Relaxed structures from a DFT study of Ru(CH2CHCHCH2)(CO)3 adsorbed on Ru(0001)

They can include metastable forms and reference structures, such as a clean host or a free molecule. Learned potentials proposed many of the starting structures, and made any amorphous part.

A slab (C7H6O3Ru101), relaxed in rev-vdW-DF2 with the first 50 atoms held:
117
Lattice="13.5531 0 0 -6.7765 11.7373 0 0 0 25" pbc="T T F"
Ru 0 1.565 6
Ru 2.711 1.565 6
Ru 5.421 1.565 6
Ru 8.132 1.565 6
Ru 10.842 1.565 6
Ru -1.355 3.912 6
Ru 1.355 3.912 6
Ru 4.066 3.912 6
Ru 6.777 3.912 6
Ru 9.487 3.912 6
Ru -2.711 6.26 6
Ru 0 6.26 6
Ru 2.711 6.26 6
Ru 5.421 6.26 6
Ru 8.132 6.26 6
Ru -4.066 8.607 6
Ru -1.355 8.607 6
Ru 1.355 8.607 6
Ru 4.066 8.607 6
Ru 6.776 8.607 6
Ru -5.421 10.955 6
Ru -2.711 10.955 6
Ru 0 10.955 6
Ru 2.711 10.955 6
Ru 5.421 10.955 6
Ru 1.355 0.782 8.138
Ru 4.066 0.782 8.138
Ru 6.777 0.782 8.138
Ru 9.487 0.782 8.138
Ru 12.198 0.782 8.138
Ru 0 3.13 8.138
Ru 2.711 3.13 8.138
Ru 5.421 3.13 8.138
Ru 8.132 3.13 8.138
Ru 10.843 3.13 8.138
Ru -1.355 5.477 8.138
Ru 1.355 5.477 8.138
Ru 4.066 5.477 8.138
Ru 6.777 5.477 8.138
Ru 9.487 5.477 8.138
Ru -2.711 7.825 8.138
Ru 0 7.825 8.138
Ru 2.711 7.825 8.138
Ru 5.421 7.825 8.138
Ru 8.132 7.825 8.138
Ru -4.066 10.172 8.138
Ru -1.355 10.172 8.138
Ru 1.355 10.172 8.138
Ru 4.066 10.172 8.138
Ru 6.777 10.172 8.138
Ru 10.832 1.573 10.243
Ru -5.423 10.953 10.228
Ru 0.004 1.561 10.281
Ru 2.707 1.557 10.278
Ru 5.424 1.563 10.281
Ru 8.128 1.564 10.278
Ru -1.359 3.913 10.29
Ru 1.355 3.913 10.277
Ru 4.061 3.913 10.281
Ru 6.774 3.908 10.276
Ru 9.485 3.92 10.272
Ru -2.708 6.263 10.274
Ru 0.002 6.262 10.278
Ru 2.713 6.263 10.272
Ru 5.422 6.265 10.27
Ru 8.125 6.263 10.277
Ru -4.065 8.614 10.284
Ru -1.357 8.607 10.267
Ru 1.357 8.604 10.276
Ru 4.069 8.606 10.274
Ru 6.77 8.592 10.26
Ru -2.718 10.953 10.272
Ru -0.002 10.951 10.279
Ru 2.702 10.961 10.277
Ru 5.411 10.959 10.262
Ru 4.108 0.804 12.336
Ru 6.779 0.778 12.336
Ru 5.421 3.127 12.336
Ru 0.035 3.164 12.328
Ru 2.732 3.151 12.341
Ru 8.098 3.154 12.329
Ru 6.781 5.443 12.338
Ru -1.349 5.482 12.339
Ru 1.358 5.486 12.341
Ru 4.074 5.489 12.336
Ru 9.487 5.487 12.335
Ru -2.692 7.783 12.338
Ru 0.007 7.827 12.339
Ru 2.725 7.827 12.343
Ru -1.315 10.174 12.335
Ru 1.356 10.163 12.337
Ru 4.034 10.154 12.322
Ru 6.77 10.208 12.332
Ru 1.375 0.8 12.428
Ru 9.467 0.754 12.366
Ru 12.189 0.806 12.409
Ru 10.824 3.156 12.363
Ru 5.4 7.817 12.437
Ru 8.176 7.771 12.401
Ru -4.005 10.157 12.497
C 6.768 8.604 13.717
C 10.889 1.561 14.063
H 10.716 2.671 14.295
H 9.984 0.988 14.419
C -3.742 9.957 14.387
C 1.735 0.979 14.503
Ru -5.747 10.906 14.54
C 12.18 1.135 14.593
H -0.721 1.963 14.899
O 7.015 8.875 14.917
H 5 10.775 15.045
O 2.146 1.84 15.217
C 5.679 11.612 15.252
O -3.288 9.716 15.449
C 6.626 11.485 16.283
H 0.288 0.641 16.736
H 6.608 10.584 16.901

A slab (C7H6O3Ru101), relaxed in rev-vdW-DF2 with the first 50 atoms held:
117
Lattice="13.5531 0 0 -6.7765 11.7373 0 0 0 25" pbc="T T F"
Ru 0 1.565 6
Ru 2.711 1.565 6
Ru 5.421 1.565 6
Ru 8.132 1.565 6
Ru 10.842 1.565 6
Ru -1.355 3.912 6
Ru 1.355 3.912 6
Ru 4.066 3.912 6
Ru 6.777 3.912 6
Ru 9.487 3.912 6
Ru -2.711 6.26 6
Ru 0 6.26 6
Ru 2.711 6.26 6
Ru 5.421 6.26 6
Ru 8.132 6.26 6
Ru -4.066 8.607 6
Ru -1.355 8.607 6
Ru 1.355 8.607 6
Ru 4.066 8.607 6
Ru 6.776 8.607 6
Ru -5.421 10.955 6
Ru -2.711 10.955 6
Ru 0 10.955 6
Ru 2.711 10.955 6
Ru 5.421 10.955 6
Ru 1.355 0.782 8.138
Ru 4.066 0.782 8.138
Ru 6.777 0.782 8.138
Ru 9.487 0.782 8.138
Ru 12.198 0.782 8.138
Ru 0 3.13 8.138
Ru 2.711 3.13 8.138
Ru 5.421 3.13 8.138
Ru 8.132 3.13 8.138
Ru 10.843 3.13 8.138
Ru -1.355 5.477 8.138
Ru 1.355 5.477 8.138
Ru 4.066 5.477 8.138
Ru 6.777 5.477 8.138
Ru 9.487 5.477 8.138
Ru -2.711 7.825 8.138
Ru 0 7.825 8.138
Ru 2.711 7.825 8.138
Ru 5.421 7.825 8.138
Ru 8.132 7.825 8.138
Ru -4.066 10.172 8.138
Ru -1.355 10.172 8.138
Ru 1.355 10.172 8.138
Ru 4.066 10.172 8.138
Ru 6.777 10.172 8.138
Ru -1.36 3.924 10.245
Ru 6.765 3.918 10.237
Ru 2.714 10.949 10.244
Ru 8.131 1.548 10.26
Ru 0 1.572 10.269
Ru 2.706 1.557 10.267
Ru 5.422 1.566 10.259
Ru 10.839 1.564 10.287
Ru 1.35 3.915 10.276
Ru 4.07 3.921 10.278
Ru 9.489 3.913 10.255
Ru -2.708 6.261 10.264
Ru 0.004 6.262 10.285
Ru 2.708 6.263 10.281
Ru 5.421 6.259 10.274
Ru 8.123 6.26 10.264
Ru -4.067 8.608 10.279
Ru -1.354 8.608 10.284
Ru 1.356 8.611 10.275
Ru 4.07 8.613 10.288
Ru 6.779 8.607 10.278
Ru -5.42 10.961 10.271
Ru -2.713 10.953 10.276
Ru 0.003 10.954 10.274
Ru 5.414 10.954 10.273
Ru 6.785 0.746 12.329
Ru 1.312 0.764 12.333
Ru 12.229 0.775 12.34
Ru -0.014 3.135 12.332
Ru 8.116 3.153 12.335
Ru -1.326 5.482 12.334
Ru 1.354 5.482 12.337
Ru 4.049 5.528 12.333
Ru 0.011 7.833 12.34
Ru 2.71 7.832 12.342
Ru -2.686 7.854 12.335
Ru 5.396 7.854 12.341
Ru 8.144 7.87 12.336
Ru -4.066 10.178 12.336
Ru -1.349 10.175 12.338
Ru 1.352 10.196 12.338
Ru 4.067 10.188 12.34
Ru 6.785 10.177 12.337
Ru 4.082 0.76 12.352
Ru 9.478 0.808 12.44
Ru 2.68 3.119 12.353
Ru 10.878 3.104 12.392
Ru 5.37 3.158 12.422
Ru 6.806 5.508 12.434
Ru 9.531 5.522 12.524
C 9.504 2.3 13.804
C 4.098 2.42 14.101
H 3.05 2.812 14.32
C 9.896 5.625 14.394
H 4.162 1.36 14.465
C 6.865 5.94 14.508
C 5.111 3.346 14.595
Ru 8.022 4.383 14.565
H 4.722 4.329 14.892
O 9.354 2.653 14.985
H 6.703 1.932 15.077
O 6.365 6.763 15.209
C 6.336 2.951 15.263
O -3.226 5.852 15.469
C 6.908 3.706 16.304
H 6.351 4.538 16.742
H 7.661 3.236 16.942
